Relaxed structures from a DFT study of the reaction MoOCl4 → MoOCl3* + Cl* (dissociative adsorption) on bare W(110)

They can include metastable forms and reference structures, such as a clean host or a free molecule. Learned potentials proposed many of the starting structures, and made any amorphous part.

A slab (Cl4MoOW64), relaxed in r2SCAN+rVV10 with the first 32 atoms held:
70
Lattice="10.9511 0 0 -3.6504 10.3248 0 0 0 25" pbc="T T F"
W 0.913 1.291 6
W 3.65 1.291 6
W 6.388 1.291 6
W 9.126 1.291 6
W 0 3.872 6
W 2.738 3.872 6
W 5.475 3.872 6
W 8.213 3.872 6
W -0.913 6.453 6
W 1.825 6.453 6
W 4.563 6.453 6
W 7.301 6.453 6
W -1.825 9.034 6
W 0.913 9.034 6
W 3.65 9.034 6
W 6.388 9.034 6
W 0 0 8.235
W 2.738 0 8.235
W 5.476 0 8.235
W 8.213 0 8.235
W -0.913 2.581 8.235
W 1.825 2.581 8.235
W 4.563 2.581 8.235
W 7.301 2.581 8.235
W -1.825 5.162 8.235
W 0.913 5.162 8.235
W 3.65 5.162 8.235
W 6.388 5.162 8.235
W -2.738 7.744 8.235
W 0 7.744 8.235
W 2.738 7.744 8.235
W 5.475 7.744 8.235
W 0.89 1.291 10.473
W 3.626 1.282 10.458
W 6.371 1.295 10.48
W 9.107 1.297 10.489
W -0.007 3.862 10.469
W 2.733 3.865 10.485
W 5.478 3.874 10.495
W 8.221 3.868 10.478
W 1.834 6.449 10.485
W -0.891 6.455 10.458
W 4.57 6.46 10.516
W 7.315 6.473 10.451
W -1.83 9.038 10.483
W 0.92 9.029 10.471
W 3.656 9.042 10.479
W 6.372 9.04 10.478
W -0.882 2.55 12.624
W 0.911 5.182 12.647
W 6.476 5.197 12.599
W -2.745 7.767 12.601
W -0.049 7.77 12.633
W -0.92 10.314 12.596
W 1.816 10.314 12.637
W 4.543 10.311 12.64
W 7.263 10.316 12.64
W 4.549 2.544 12.685
W 1.805 2.608 12.693
W -1.789 5.176 12.654
W 3.676 5.188 12.732
W 5.462 7.731 12.72
W 2.667 7.808 12.668
W 7.242 2.578 12.764
O 5.187 5.925 14.017
Cl 2.262 6.147 14.583
Mo 5.44 3.877 14.658
Cl 7.937 4.256 14.715
Cl 3.103 2.695 14.874
Cl 5.829 2.663 16.589

A slab (Cl4MoOW64), relaxed in r2SCAN+rVV10 with the first 32 atoms held:
70
Lattice="10.9511 0 0 -3.6504 10.3248 0 0 0 25" pbc="T T F"
W 0.913 1.291 6
W 3.65 1.291 6
W 6.388 1.291 6
W 9.126 1.291 6
W 0 3.872 6
W 2.738 3.872 6
W 5.475 3.872 6
W 8.213 3.872 6
W -0.913 6.453 6
W 1.825 6.453 6
W 4.563 6.453 6
W 7.301 6.453 6
W -1.825 9.034 6
W 0.913 9.034 6
W 3.65 9.034 6
W 6.388 9.034 6
W 0 0 8.235
W 2.738 0 8.235
W 5.476 0 8.235
W 8.213 0 8.235
W -0.913 2.581 8.235
W 1.825 2.581 8.235
W 4.563 2.581 8.235
W 7.301 2.581 8.235
W -1.825 5.162 8.235
W 0.913 5.162 8.235
W 3.65 5.162 8.235
W 6.388 5.162 8.235
W -2.738 7.744 8.235
W 0 7.744 8.235
W 2.738 7.744 8.235
W 5.475 7.744 8.235
W 0.895 1.292 10.472
W 3.633 1.276 10.471
W 6.375 1.3 10.513
W 9.107 1.299 10.492
W -0.005 3.87 10.488
W 2.733 3.863 10.483
W 5.478 3.869 10.474
W 8.219 3.88 10.474
W -0.906 6.449 10.475
W 1.824 6.449 10.467
W 4.574 6.454 10.485
W 7.324 6.477 10.451
W -1.83 9.039 10.486
W 0.902 9.031 10.46
W 3.648 9.042 10.486
W 6.374 9.039 10.464
W 2.741 0.008 12.604
W 10.927 0.003 12.633
W 10.025 2.573 12.626
W 0.925 5.191 12.633
W 6.473 5.183 12.588
W -2.735 7.782 12.596
W 0 7.751 12.635
W 2.666 7.776 12.601
W 5.429 0.004 12.687
W 1.807 2.627 12.705
W 4.523 2.585 12.691
W -1.814 5.128 12.695
W 3.629 5.235 12.689
W 5.438 7.736 12.693
W 4.622 10.24 12.665
W 7.215 2.58 12.755
O 5.093 5.995 13.964
Cl 7.012 0.736 14.566
Mo 5.447 4.025 14.663
Cl 3.216 2.646 14.885
Cl 7.775 5.241 14.888
Cl 5.889 3.045 16.706

A slab (Cl4MoOW64), relaxed in r2SCAN+rVV10 with the first 32 atoms held:
70
Lattice="10.9511 0 0 -3.6504 10.3248 0 0 0 25" pbc="T T F"
W 0.913 1.291 6
W 3.65 1.291 6
W 6.388 1.291 6
W 9.126 1.291 6
W 0 3.872 6
W 2.738 3.872 6
W 5.476 3.872 6
W 8.213 3.872 6
W -0.913 6.453 6
W 1.825 6.453 6
W 4.563 6.453 6
W 7.301 6.453 6
W -1.825 9.034 6
W 0.913 9.034 6
W 3.65 9.034 6
W 6.388 9.034 6
W 0 0 8.235
W 2.738 0 8.235
W 5.476 0 8.235
W 8.213 0 8.235
W -0.913 2.581 8.235
W 1.825 2.581 8.235
W 4.563 2.581 8.235
W 7.301 2.581 8.235
W -1.825 5.162 8.235
W 0.913 5.162 8.235
W 3.65 5.162 8.235
W 6.388 5.162 8.235
W -2.738 7.744 8.235
W 0 7.744 8.235
W 2.738 7.744 8.235
W 5.476 7.744 8.235
W 0.914 1.282 10.492
W 3.662 1.288 10.48
W 6.381 1.298 10.491
W 9.126 1.281 10.48
W -0.001 3.873 10.474
W 2.744 3.873 10.486
W 5.48 3.891 10.479
W 8.209 3.866 10.469
W -0.907 6.452 10.489
W 1.827 6.454 10.472
W 4.566 6.455 10.477
W 7.316 6.452 10.475
W -1.845 9.011 10.451
W 0.928 9.032 10.462
W 3.642 9.041 10.474
W 6.382 9.039 10.47
W 8.254 0.01 12.632
W 7.331 2.56 12.631
W 9.999 2.65 12.621
W 0.964 5.094 12.641
W 6.4 5.153 12.642
W 2.739 7.73 12.623
W 5.481 7.774 12.616
W 8.148 7.776 12.622
W -0.862 10.226 12.591
W 0.032 0.029 12.72
W 4.518 2.516 12.744
W 1.766 2.588 12.718
W 9.115 5.136 12.687
W 3.605 5.203 12.664
W 0.039 7.702 12.655
W 1.873 10.306 12.762
O 1.544 0.915 13.967
Cl -1.484 6.868 14.542
Mo 3.554 1.093 14.634
Cl 4.99 4.405 14.563
Cl 1.877 10.315 15.313
Cl 2.776 2.306 16.464

A slab (Cl4MoOW64), relaxed in r2SCAN+rVV10 with the first 32 atoms held:
70
Lattice="10.9511 0 0 -3.6504 10.3248 0 0 0 25" pbc="T T F"
W 0.913 1.291 6
W 3.65 1.291 6
W 6.388 1.291 6
W 9.126 1.291 6
W 0 3.872 6
W 2.738 3.872 6
W 5.475 3.872 6
W 8.213 3.872 6
W -0.913 6.453 6
W 1.825 6.453 6
W 4.563 6.453 6
W 7.301 6.453 6
W -1.825 9.034 6
W 0.913 9.034 6
W 3.65 9.034 6
W 6.388 9.034 6
W 0 0 8.235
W 2.738 0 8.235
W 5.476 0 8.235
W 8.213 0 8.235
W -0.913 2.581 8.235
W 1.825 2.581 8.235
W 4.563 2.581 8.235
W 7.301 2.581 8.235
W -1.825 5.162 8.235
W 0.913 5.162 8.235
W 3.65 5.162 8.235
W 6.388 5.162 8.235
W -2.738 7.744 8.235
W 0 7.744 8.235
W 2.738 7.744 8.235
W 5.475 7.744 8.235
W 7.313 6.449 10.448
W 0.914 1.285 10.492
W 3.644 1.283 10.453
W 6.392 1.291 10.478
W 9.128 1.294 10.472
W 2.738 3.844 10.468
W 0.011 3.856 10.481
W 5.475 3.89 10.492
W 8.192 3.891 10.498
W -0.916 6.451 10.468
W 1.821 6.46 10.465
W 4.588 6.459 10.465
W -1.825 9.039 10.495
W 0.922 9.027 10.478
W 3.647 9.041 10.464
W 6.401 9.037 10.488
W -0.905 2.567 12.634
W 4.543 2.56 12.619
W 0.864 5.166 12.599
W 3.629 5.201 12.604
W 9.117 5.169 12.639
W 0.036 7.692 12.636
W 8.222 7.687 12.644
W 5.491 7.751 12.583
W -0.884 10.304 12.63
W 1.837 10.27 12.646
W 4.582 10.303 12.625
W 10.91 0.03 12.669
W 7.352 2.52 12.66
W 2.722 7.75 12.698
W 1.84 2.6 12.788
W 6.419 5.182 12.954
Cl -2.354 9.427 14.548
Mo 4.293 4.03 14.675
Cl 5.723 1.906 14.755
O 6.03 4.971 14.765
Cl 3.28 6.367 14.904
Cl 2.15 2.856 15.288

A slab (Cl4MoOW64), relaxed in r2SCAN+rVV10 with the first 32 atoms held:
70
Lattice="10.9511 0 0 -3.6504 10.3248 0 0 0 25" pbc="T T F"
W 0.913 1.291 6
W 3.65 1.291 6
W 6.388 1.291 6
W 9.126 1.291 6
W 0 3.872 6
W 2.738 3.872 6
W 5.475 3.872 6
W 8.213 3.872 6
W -0.913 6.453 6
W 1.825 6.453 6
W 4.563 6.453 6
W 7.301 6.453 6
W -1.825 9.034 6
W 0.913 9.034 6
W 3.65 9.034 6
W 6.388 9.034 6
W 0 0 8.235
W 2.738 0 8.235
W 5.476 0 8.235
W 8.213 0 8.235
W -0.913 2.581 8.235
W 1.825 2.581 8.235
W 4.563 2.581 8.235
W 7.301 2.581 8.235
W -1.825 5.162 8.235
W 0.913 5.162 8.235
W 3.65 5.162 8.235
W 6.388 5.162 8.235
W -2.738 7.744 8.235
W 0 7.744 8.235
W 2.738 7.744 8.235
W 5.475 7.744 8.235
W 0.907 1.293 10.469
W 3.643 1.278 10.47
W 6.372 1.283 10.456
W 9.124 1.297 10.475
W -0.007 3.87 10.47
W 2.743 3.862 10.476
W 5.486 3.873 10.5
W 8.208 3.897 10.486
W 1.826 6.45 10.474
W 4.579 6.444 10.489
W -0.906 6.457 10.46
W 7.31 6.468 10.466
W -1.817 9.032 10.488
W 0.915 9.035 10.497
W 3.647 9.037 10.475
W 6.387 9.042 10.461
W 2.673 0.025 12.636
W 1.79 2.586 12.631
W 0.898 5.181 12.606
W 9.11 5.187 12.646
W 2.781 7.699 12.636
W 8.194 7.737 12.611
W 5.478 7.766 12.633
W 4.557 10.301 12.631
W 7.289 10.321 12.629
W -0.862 2.537 12.667
W 4.6 2.556 12.683
W 7.297 2.551 12.666
W 3.584 5.162 12.67
W 0.015 7.716 12.668
W 1.858 10.307 12.678
W 6.365 5.252 12.824
Cl 8.818 3.435 14.64
Cl 0.311 9.437 14.559
O 6.346 5.017 14.742
Mo 6.061 3.169 14.804
Cl 3.591 3.541 14.813
Cl 6.153 1.565 16.451

A slab (Cl4MoOW64), relaxed in r2SCAN+rVV10 with the first 32 atoms held:
70
Lattice="10.9511 0 0 -3.6504 10.3248 0 0 0 25" pbc="T T F"
W 0.913 1.291 6
W 3.65 1.291 6
W 6.388 1.291 6
W 9.126 1.291 6
W 0 3.872 6
W 2.738 3.872 6
W 5.476 3.872 6
W 8.213 3.872 6
W -0.913 6.453 6
W 1.825 6.453 6
W 4.563 6.453 6
W 7.301 6.453 6
W -1.825 9.034 6
W 0.913 9.034 6
W 3.65 9.034 6
W 6.388 9.034 6
W 0 0 8.235
W 2.738 0 8.235
W 5.476 0 8.235
W 8.213 0 8.235
W -0.913 2.581 8.235
W 1.825 2.581 8.235
W 4.563 2.581 8.235
W 7.301 2.581 8.235
W -1.825 5.162 8.235
W 0.913 5.162 8.235
W 3.65 5.162 8.235
W 6.388 5.162 8.235
W -2.738 7.744 8.235
W 0 7.744 8.235
W 2.738 7.744 8.235
W 5.476 7.744 8.235
W 0.9 1.292 10.509
W 3.651 1.286 10.498
W 6.369 1.259 10.457
W 9.116 1.299 10.492
W 0.011 3.88 10.465
W 2.749 3.86 10.476
W 5.486 3.876 10.453
W 8.245 3.9 10.458
W 1.823 6.449 10.479
W -0.916 6.464 10.482
W 4.572 6.451 10.469
W 7.307 6.453 10.482
W -1.828 9.025 10.464
W 0.893 9.033 10.484
W 3.642 9.023 10.466
W 6.377 9.051 10.501
W 7.227 2.625 12.591
W 0.941 5.158 12.602
W 3.663 5.161 12.635
W 6.356 5.174 12.649
W 2.748 7.718 12.601
W 5.477 7.707 12.637
W -0.001 7.757 12.633
W 8.207 7.752 12.638
W -0.872 2.601 12.729
W 1.804 2.635 12.656
W 4.556 2.599 12.684
W 9.11 5.172 12.679
W -3.613 10.285 12.683
W -0.916 10.308 12.684
W 1.865 10.297 12.665
W 4.56 10.274 12.73
O 9.706 0.881 14.012
Cl 3.087 1.709 14.576
Mo 8.073 2.027 14.727
Cl -1.257 3.888 14.928
Cl 3.21 10.209 14.946
Cl 6.716 2.996 16.327
